Relaxed surfaces of Cd2AlAgTe4 (I-4)

Miller indices refer to the conventional cell with roughly a = 6.4 Å, c = 12.8 Å. A slab's termination, or an adsorbate's site, needn't be the most stable one. Unless it was free, the lattice is the bulk crystal's, which may come from another functional.

A (102) slab (5 Ag, 5 Al, 10 Cd and 20 Te atoms), relaxed in r2SCAN+rVV10 with the first 8 atoms held:
40
Lattice="6.3682 0 0 0 18.0316 0 0 0 23.6103" pbc="T T F"
Te 4.846 4.568 11.708
Cd 3.184 2.269 11.82
Ag 3.184 6.777 11.82
Te 4.665 9.113 11.803
Al 3.184 11.285 11.82
Cd 3.184 15.792 11.82
Te 4.706 13.427 11.866
Te 4.888 18.03 11.902
Te 4.923 9.039 6.922
Te 4.703 17.939 6.904
Te 4.952 13.759 7.16
Te 5.058 4.498 7.347
Ag 3.844 11.35 7.86
Cd 3.615 2.211 7.972
Cd 3.624 6.877 7.963
Al 3.708 15.829 7.954
Ag 6.011 18.02 9.338
Cd 6.189 9.147 9.37
Te 1.63 15.935 9.471
Te 1.394 2.245 9.608
Al 0.052 4.516 9.574
Te 1.742 11.244 9.622
Cd 0.055 13.494 9.554
Te 1.432 6.736 9.668
Te 1.586 11.49 13.911
Cd 0.062 9.135 14.036
Te 1.43 15.778 14.033
Te 1.558 2.158 14.125
Te 1.587 6.729 14.089
Al 0.047 18.028 14.106
Cd 6.236 4.385 14.18
Ag 5.938 13.609 14.375
Al 3.63 6.812 15.609
Ag 3.788 2.295 15.7
Cd 3.658 11.409 15.734
Cd 3.686 15.746 15.72
Te 5.134 0.02 16.338
Te 4.837 8.936 16.41
Te 4.744 4.725 16.533
Te 4.862 13.541 16.892

A (102) slab (10 Ag, 10 Al, 20 Cd and 40 Te atoms), relaxed in r2SCAN+rVV10 with the first 32 atoms held:
80
Lattice="6.3682 0 0 0 36.0633 0 0 0 25.6697" pbc="T T F"
Te 4.846 4.568 11.708
Te 4.846 22.6 11.708
Cd 3.184 2.269 11.82
Ag 3.184 6.777 11.82
Te 4.665 9.113 11.803
Al 3.184 11.285 11.82
Cd 3.184 15.792 11.82
Cd 3.184 20.3 11.82
Ag 3.184 24.808 11.82
Te 4.665 27.145 11.803
Al 3.184 29.316 11.82
Cd 3.184 33.824 11.82
Te 4.888 -0.002 11.902
Te 4.706 13.427 11.866
Te 4.888 18.03 11.902
Te 4.706 31.458 11.866
Te 1.662 11.335 13.962
Te 1.662 29.367 13.962
Al 0 0.02 14.074
Te 1.522 2.162 14.12
Cd 0 4.528 14.074
Cd 0 9.035 14.074
Ag 0 13.543 14.074
Te 1.481 15.88 14.057
Al 0 18.051 14.074
Te 1.522 20.194 14.12
Cd 0 22.559 14.074
Cd 0 27.067 14.074
Ag 0 31.575 14.074
Te 1.481 33.912 14.057
Te 1.703 6.765 14.156
Te 1.703 24.797 14.156
Te 4.917 9.066 6.943
Te 4.708 17.947 6.938
Te 4.752 36.051 6.931
Te 4.925 13.767 7.115
Te 5.054 31.895 7.102
Te 5.057 4.547 7.329
Te 5.085 22.552 7.341
Ag 3.829 11.377 7.869
Al 3.689 15.836 7.942
Cd 3.608 2.282 7.967
Cd 3.616 6.913 7.986
Cd 3.633 20.288 7.969
Al 3.774 33.943 7.965
Cd 3.938 25.058 8.218
Ag 3.388 30.229 8.264
Cd 5.78 26.823 9.111
Cd 6.202 9.159 9.381
Ag 6.051 18.026 9.352
Te 1.66 33.908 9.44
Ag 6.075 36.015 9.369
Cd 0.001 13.499 9.523
Te 1.619 15.912 9.479
Te 1.397 2.254 9.602
Al 0.039 4.527 9.567
Te 1.727 11.262 9.636
Te 1.414 20.269 9.607
Al 0.1 22.563 9.562
Te 1.477 24.767 9.625
Cd 0.071 31.425 9.577
Te 1.425 6.741 9.687
Te 1.548 29.029 9.7
Ag 3.765 2.274 15.671
Al 3.724 6.792 15.717
Cd 3.777 11.439 15.741
Cd 3.749 15.844 15.73
Cd 3.778 33.713 15.698
Cd 3.745 29.261 15.8
Ag 3.45 20.593 16.105
Al 3.426 24.622 16.139
Te 5.123 0.013 16.329
Te 5.022 18.256 16.291
Te 4.854 4.664 16.471
Te 4.891 8.939 16.51
Te 5.087 13.618 16.624
Te 4.835 26.788 16.557
Te 5.072 31.485 16.602
Te 5.292 22.652 16.734
Te 2.203 22.769 17.563

A (110) slab (3 Ag, 3 Al, 6 Cd and 12 Te atoms), relaxed in r2SCAN+rVV10 with the first 8 atoms held:
24
Lattice="7.8108 0 0 -2.6187 7.3587 0 0 0 25.815" pbc="T T F"
Te 6.562 0.917 11.703
Cd 3.905 0 11.831
Ag -1.309 3.679 11.831
Te 1.314 4.549 11.96
Cd 0 0 14.083
Te 2.638 1.052 14.112
Al 2.596 3.679 14.083
Te 5.086 4.521 14.054
Te 1.448 4.528 6.931
Te 6.619 0.762 7.385
Cd -0.841 3.454 7.901
Ag 1.596 6.973 8.052
Cd 2.508 3.806 9.355
Al 5.184 7.348 9.513
Te 2.45 0.934 9.645
Te 5.191 4.722 9.653
Te 1.324 4.684 16.185
Cd -1.292 3.629 16.299
Te 6.422 0.798 16.495
Ag 3.567 0.158 16.554
Cd 2.969 3.353 17.945
Al -2.203 7.112 17.98
Te 5.372 4.646 18.758
Te 2.497 0.817 19.033

A (103) slab (3 Ag, 3 Al, 6 Cd and 12 Te atoms), relaxed in r2SCAN+rVV10 with the first 10 atoms held:
24
Lattice="6.3682 0 0 -3.1841 11.4881 0 0 0 24.5713" pbc="T T F"
Ag 3.184 10.613 10.296
Te 1.481 1.42 10.738
Al 0 3.545 11.18
Te 1.522 5.637 11.646
Cd 0 7.966 12.065
Te 1.703 10.143 12.585
Cd 3.184 0.898 12.949
Te 4.846 3.175 13.291
Ag 3.184 5.318 13.834
Te -1.703 7.613 14.276
Te 1.582 6.657 7.141
Te 1.693 10.892 7.898
Al 0.584 8.623 8.301
Te 5.118 3.948 8.923
Cd 3.727 1.572 9.099
Cd 3.203 6.022 9.295
Te -1.538 8.43 9.785
Al 3.197 9.776 14.738
Te 1.417 0.5 15.149
Cd 0.526 3.221 15.087
Cd 0.595 7.23 15.855
Te 2.003 4.946 16.444
Ag 0.229 10.835 16.36
Te 2.157 9.248 17.069

A (110) slab (6 Ag, 6 Al, 12 Cd and 24 Te atoms), relaxed in r2SCAN+rVV10:
48
Lattice="9.006 0 0 0 12.7642 0 0 0 27.9671" pbc="T T F"
Te 2.514 4.832 6.783
Te 6.686 4.756 7.092
Al 4.526 5.817 7.925
Cd 0.188 5.392 8.224
Te 0.059 1.643 9.007
Ag 2.133 3.461 9.289
Te 4.282 1.598 9.431
Cd 6.684 2.96 9.412
Te 4.591 7.941 9.413
Te 8.975 7.855 9.664
Cd 2.284 9.237 10.223
Ag 6.782 9.377 10.197
Cd 0.028 0.485 11.474
Al 4.458 0.261 11.6
Te 6.9 4.799 11.702
Te 2.14 4.947 11.677
Te 6.669 11.553 11.733
Te 2.312 11.466 11.786
Cd 4.594 6.393 11.908
Al 8.961 6.41 11.887
Te 4.517 1.704 13.831
Te 8.993 8.069 13.904
Ag 2.236 9.702 13.916
Cd 6.739 9.774 13.939
Cd 2.267 3.392 14.028
Te 0.013 1.687 14.063
Ag 6.77 3.32 14.051
Te 4.489 8.086 14.136
Al 0.045 0.028 16.08
Cd 4.412 0.01 16.059
Te 6.694 5.084 16.181
Te 2.337 5.171 16.234
Te 2.106 11.181 16.265
Te 6.866 11.329 16.29
Al 4.548 6.643 16.367
Cd 8.978 6.868 16.494
Cd 6.722 2.855 17.744
Ag 2.224 2.995 17.77
Te 0.031 1.473 18.303
Te 4.724 7.98 18.537
Te 4.415 1.559 18.554
Cd 2.322 9.342 18.555
Ag 6.873 9.843 18.678
Te 8.947 8.025 18.96
Cd 8.818 11.774 19.743
Al 4.48 12.199 20.043
Te 2.32 11.138 20.875
Te 6.492 11.214 21.184
